Relaxed crystal structures

In2Al3P5 (I-4m2), relaxed in r2SCAN+rVV10:
{"group": "I-4m2", "cell": {"a": 3.978, "c": 28.179}, "sites": [["Al", "2a", 0, 0, 0], ["Al", "4e", 0, 0, 0.2029], ["In", "4e", 0, 0, 0.3985], ["P", "2c", 0, 0.5, 0.25], ["P", "4f", 0, 0.5, 0.0462], ["P", "4f", 0, 0.5, 0.6567]]}

In2GaAl2P5 (I-4m2), relaxed in r2SCAN+rVV10:
{"group": "I-4m2", "cell": {"a": 3.972, "c": 28.215}, "sites": [["Ga", "2a", 0, 0, 0], ["Al", "4e", 0, 0, 0.2029], ["In", "4e", 0, 0, 0.3986], ["P", "2c", 0, 0.5, 0.25], ["P", "4f", 0, 0.5, 0.0463], ["P", "4f", 0, 0.5, 0.6567]]}
